Relaxed structures: Fm-3m Pt(100) on R-3m LiCoO2(10-14)

2 cells of Pt(100) on 1 of LiCoO2(10-14), with [011] along [1-210]; the film is strained by +1.4% and +0.7% in the plane and −1.7% along its normal. The learned potential PET-MAD placed the film on the substrate, for up to three pairs of terminations. DFT then relaxed up to 6 Å on each side of the interface, with the rest of the substrate held and the rest of the film rigid, and the same atoms of each slab alone.

The interface (Co9Li9O18Pt12), relaxed in r2SCAN+rVV10:
48
Lattice="2.8031 0 0 0 5.641 0 0 0 40.96" pbc="T T F"
Li 0.001 0.209 6.545
O 1.403 1.705 6.547
Co 0.001 2.945 6.651
O 1.403 4.269 6.664
O 0 3.083 8.476
Li 1.399 1.497 8.554
Co 1.402 4.366 8.584
O 0.001 0.011 8.679
O 1.401 4.445 10.51
Co 0 0.104 10.587
Li 0 2.925 10.587
O 1.401 1.405 10.664
O 0 0.197 12.498
Co 1.401 1.497 12.575
Li 1.401 4.318 12.575
O 0 2.798 12.652
O 1.401 1.59 14.487
Li 0 0.07 14.564
Co 0 2.89 14.564
O 1.401 4.191 14.64
O 0 2.983 16.475
Li 1.401 1.462 16.552
Co 1.401 4.283 16.552
O 0 5.584 16.629
Co 0.001 0.038 18.537
Li 0 2.847 18.523
O 1.402 4.379 18.462
O 1.401 1.338 18.601
O 0.002 0.135 20.448
Co 1.405 1.438 20.527
Li 1.401 4.231 20.523
O 0 2.742 20.657
O 1.42 1.459 22.402
Li 2.776 5.608 22.536
Co 0.028 2.735 22.608
O 1.409 4.032 22.73
Pt 1.17 4.551 24.757
Pt 1.066 1.724 24.876
Pt 2.59 0.181 26.755
Pt 2.583 3.043 26.823
Pt 1.193 1.577 28.718
Pt 1.21 4.416 28.721
Pt 2.598 0.178 30.629
Pt 2.598 2.998 30.629
Pt 1.198 1.587 32.557
Pt 1.198 4.408 32.557
Pt 2.601 0.179 34.437
Pt 2.601 3 34.437

The strained slab of Fm-3m Pt(100) alone (Pt12), relaxed in r2SCAN+rVV10:
12
Lattice="2.8031 0 0 0 5.641 0 0 0 23.04" pbc="T T F"
Pt 1.198 1.588 6.761
Pt 1.198 4.41 6.761
Pt 2.599 2.999 8.65
Pt 2.599 0.178 8.651
Pt 1.197 1.588 10.565
Pt 1.197 4.409 10.565
Pt 2.598 0.178 12.482
Pt 2.598 2.998 12.482
Pt 1.198 1.587 14.41
Pt 1.198 4.408 14.41
Pt 2.601 0.179 16.29
Pt 2.601 3 16.29
